Relaxed structures: P2/c LuTaO4(010) on C2/c Nb2O5(111)

2 cells of LuTaO4(010) on 1 of Nb2O5(111), with [101] along [1-10]; the film is strained by +0.2% and −3.0% in the plane and +3.3% along its normal. The learned potential PET-MAD placed the film on the substrate, for up to three pairs of terminations. DFT then relaxed up to 6 Å on each side of the interface, with the rest of the substrate held and the rest of the film rigid, and the same atoms of each slab alone.

The slab of C2/c Nb2O5(111) alone (24 Nb and 60 O atoms), relaxed in r2SCAN+rVV10:
84
Lattice="6.8332 0 0 -0.3883 7.3682 0 0 0 33.6" pbc="T T F"
O -0.254 6.371 7.065
O 2.692 7.025 7.207
O 6.514 2.395 7.508
O 1.671 4.183 7.639
O 4.66 4.442 7.815
Nb -0.199 4.576 7.875
Nb 6.727 0.646 8.055
O 3.405 2.09 8.499
Nb 3.293 0.105 8.845
Nb 3.178 3.858 8.801
O 5.26 0.157 9.011
O 1.313 0.682 9.245
O -0.064 5.028 9.565
O 2.535 5.734 9.749
O 1.753 3.264 10.402
O 4.32 3.903 10.538
O 3.353 1.001 11.028
Nb 1.397 1.613 11.319
O 6.299 1.596 11.266
Nb 1.265 5.206 11.315
O 0.848 6.925 11.626
O 4.806 6.37 11.837
Nb 4.864 0.742 12.201
O -0.214 4.363 12.207
Nb 4.718 4.37 12.236
O 2.693 5.004 12.571
O 1.722 2.103 12.998
O 4.289 2.685 13.126
O 3.504 0.209 13.746
O 6.071 0.791 13.873
O 4.711 5.258 14.301
O 0.795 5.88 14.592
Nb 2.707 5.877 14.601
Nb 2.931 2.139 14.658
O 2.591 3.87 15.026
O 6.547 3.267 15.151
Nb 6.207 4.998 15.519
O 1.51 1.257 15.585
Nb 6.431 1.26 15.576
O 4.427 1.879 15.876
O 3.067 6.347 16.304
O 5.634 6.928 16.431
O 4.849 4.453 17.052
O 0.583 5.034 17.179
O 6.445 2.133 17.606
O 2.529 2.755 17.898
Nb 4.441 2.752 17.907
Nb 4.277 6.382 17.963
O 4.325 0.746 18.331
O 1.448 0.142 18.457
Nb 1.108 1.874 18.825
Nb 0.943 5.504 18.882
O 2.856 5.501 18.891
O 5.773 6.123 19.182
O 4.801 3.222 19.609
O 0.535 3.803 19.737
O 6.583 1.328 20.357
O 2.317 1.909 20.485
O 0.957 6.376 20.912
Nb 5.747 6.999 21.213
Nb 6.042 3.266 21.278
O 3.849 6.996 21.267
O 5.66 4.99 21.648
O 2.79 4.432 21.766
Nb 2.71 2.362 22.177
O 4.629 2.364 22.189
Nb 2.387 6.127 22.184
O 0.682 3.056 22.54
O 6.511 0.069 22.918
O 2.272 0.721 23.049
O 1.062 5.587 23.735
O 3.649 6.291 23.949
O 2.865 3.319 24.032
Nb 0.809 0.09 24.634
Nb 0.703 3.806 24.618
O 0.629 1.898 24.858
O 5.652 3.934 24.978
Nb 3.834 3.504 25.585
Nb 3.774 6.895 25.628
O 5.767 7.062 25.651
O 1.873 7.184 25.834
O 4.123 1.774 26.069
O 1.734 3.959 26.098
O 3.905 5.288 26.549

The strained slab of P2/c LuTaO4(010) alone (16 Lu, 64 O and 16 Ta atoms), relaxed in r2SCAN+rVV10:
96
Lattice="6.8332 0 0 -0.3883 7.3682 0 0 0 34.56" pbc="T T F"
O 0.263 1.993 6.719
O 3.235 2.058 6.718
O 3.482 5.676 6.719
O 6.455 5.741 6.718
Lu 5.165 2.024 7.647
Lu 1.551 5.708 7.647
Ta 1.749 2.025 7.803
Ta 4.969 5.708 7.803
O 5.245 0.14 8.574
O 1.862 0.225 8.573
O 1.635 3.824 8.575
O 5.084 3.909 8.574
O 3.412 1.986 9.387
O 0.084 2.063 9.387
O -0.198 5.67 9.386
O 3.307 5.747 9.388
Ta 3.552 0.182 10.076
Ta -0.059 3.866 10.076
Lu 0.136 0.182 10.492
Lu 3.358 3.866 10.492
O 4.945 0.541 11.252
O 5.382 3.507 11.251
O 1.334 4.225 11.252
O 1.771 7.191 11.251
O 0.397 1.629 12.225
O 3.096 2.42 12.219
O 3.619 5.313 12.225
O 6.319 6.104 12.219
Lu 5.163 2.021 12.935
Lu 1.552 5.705 12.935
Ta 1.75 2.023 13.445
Ta 4.972 5.707 13.445
O 1.99 0.19 14.09
O 5.128 0.173 14.095
O 1.517 3.857 14.095
O 5.213 3.874 14.09
O 0.184 2.032 14.919
O 3.324 2.015 14.912
O -0.287 5.699 14.912
O 3.407 5.716 14.919
Ta 3.553 0.18 15.562
Ta -0.058 3.864 15.562
Lu 0.134 0.181 16.074
Lu 3.356 3.865 16.074
O 4.901 0.577 16.787
O 5.425 3.468 16.783
O 1.29 4.261 16.787
O 1.814 7.152 16.783
O 0.397 1.629 17.777
O 3.096 2.42 17.772
O 3.619 5.313 17.777
O 6.319 6.104 17.772
Lu 5.163 2.021 18.488
Lu 1.552 5.705 18.488
Ta 1.75 2.023 18.998
Ta 4.972 5.707 18.998
O 1.99 0.19 19.642
O 5.128 0.173 19.648
O 1.517 3.857 19.648
O 5.213 3.874 19.642
O 0.184 2.032 20.472
O 3.324 2.015 20.464
O -0.287 5.699 20.464
O 3.407 5.716 20.472
Ta 3.553 0.18 21.115
Ta -0.058 3.864 21.115
Lu 0.134 0.181 21.626
Lu 3.356 3.865 21.626
O 4.901 0.577 22.339
O 5.425 3.468 22.335
O 1.29 4.261 22.339
O 1.814 7.152 22.335
O 0.365 1.672 23.336
O 3.126 2.373 23.335
O 3.588 5.356 23.336
O 6.348 6.057 23.335
Lu 5.162 2.023 24.096
Lu 1.552 5.708 24.096
Ta 1.747 2.023 24.526
Ta 4.969 5.708 24.526
O 5.215 0.139 25.214
O 1.892 0.223 25.212
O 1.604 3.823 25.214
O 5.115 3.907 25.212
O 3.435 1.975 26.029
O 0.057 2.072 26.033
O -0.175 5.66 26.029
O 3.28 5.757 26.033
Ta 3.549 0.182 26.803
Ta -0.062 3.866 26.803
Lu 0.129 0.182 26.984
Lu 3.352 3.866 26.984
O 2.075 0.148 27.904
O 5.021 0.222 27.906
O 5.297 3.833 27.904
O 1.411 3.906 27.906
